Relaxed crystal structures

Ti3MoAl4 (I4/mmm), relaxed in r2SCAN:
{"group": "I4/mmm", "cell": {"a": 5.549, "c": 8.142}, "sites": [["Mo", "2a", 0, 0, 0], ["Ti", "2b", 0, 0, 0.5], ["Ti", "4c", 0, 0.5, 0], ["Al", "8f", 0.25, 0.25, 0.25]]}

Ti4MoAl5 (P4/m), relaxed in r2SCAN:
{"group": "P4/m", "cell": {"a": 6.195, "c": 4.112}, "sites": [["Mo", "1a", 0, 0, 0], ["Ti", "4j", 0.3978, 0.1965, 0], ["Al", "1d", 0.5, 0.5, 0.5], ["Al", "4k", 0.0989, 0.2959, 0.5]]}

LiTi4MoAl4 (P4/m), relaxed in r2SCAN:
{"group": "P4/m", "cell": {"a": 6.118, "c": 4.241}, "sites": [["Mo", "1a", 0, 0, 0], ["Ti", "4j", 0.3962, 0.1939, 0], ["Li", "1d", 0.5, 0.5, 0.5], ["Al", "4k", 0.1029, 0.297, 0.5]]}

Ti4MoAl5 (P4/mmm), relaxed in r2SCAN:
{"group": "P4/mmm", "cell": {"a": 2.784, "c": 20.433}, "sites": [["Mo", "1a", 0, 0, 0], ["Al", "2h", 0.5, 0.5, 0.0984], ["Ti", "2g", 0, 0, 0.1998], ["Al", "2h", 0.5, 0.5, 0.2991], ["Ti", "2g", 0, 0, 0.3985], ["Al", "1d", 0.5, 0.5, 0.5]]}

Ti4MoAl4 (I4/mmm), relaxed in r2SCAN:
{"group": "I4/mmm", "cell": {"a": 8.91, "c": 3.618}, "sites": [["Mo", "2a", 0, 0, 0], ["Al", "8h", 0.3332, 0.3332, 0], ["Ti", "8i", 0.3225, 0, 0]]}

Ti4MoAl4 (P4/mmm), relaxed in r2SCAN:
{"group": "P4/mmm", "cell": {"a": 8.567, "c": 3.89}, "sites": [["Mo", "1a", 0, 0, 0], ["Mo", "1d", 0.5, 0.5, 0.5], ["Ti", "4l", 0.3285, 0, 0], ["Ti", "4j", 0.332, 0.332, 0], ["Al", "4k", 0.1637, 0.1637, 0.5], ["Al", "4o", 0.1669, 0.5, 0.5]]}

Ti4MoAl5 (P4/m), relaxed in r2SCAN:
{"group": "P4/m", "cell": {"a": 6.52, "c": 3.723}, "sites": [["Al", "1a", 0, 0, 0], ["Ti", "4j", 0.3831, 0.2018, 0], ["Mo", "1d", 0.5, 0.5, 0.5], ["Al", "4k", 0.1016, 0.3125, 0.5]]}

Ti4MoAl5 (C2/m), relaxed in r2SCAN:
{"group": "C2/m", "cell": {"a": 14.313, "b": 3.944, "c": 5.654, "beta": 99.01}, "sites": [["Mo", "2a", 0, 0, 0], ["Ti", "4i", 0.2017, 0, 0.6069], ["Ti", "4i", 0.4011, 0, 0.1889], ["Al", "2c", 0, 0, 0.5], ["Al", "4i", 0.1994, 0, 0.1044], ["Al", "4i", 0.4005, 0, 0.694]]}

Ti4MoAl4 (P2/m), relaxed in r2SCAN:
{"group": "P2/m", "cell": {"a": 8.546, "b": 8.519, "c": 4.859, "beta": 126.11}, "sites": [["Mo", "1a", 0, 0, 0], ["Mo", "1f", 0, 0.5, 0.5], ["Ti", "2m", 0.3287, 0, -0.0076], ["Ti", "2i", 0, 0.328, 0], ["Ti", "4o", 0.3287, 0.3338, -0.0146], ["Al", "2n", 0.3286, 0.5, 0.4904], ["Al", "2k", 0, 0.1672, 0.5], ["Al", "4o", 0.3347, 0.164, 0.4992]]}
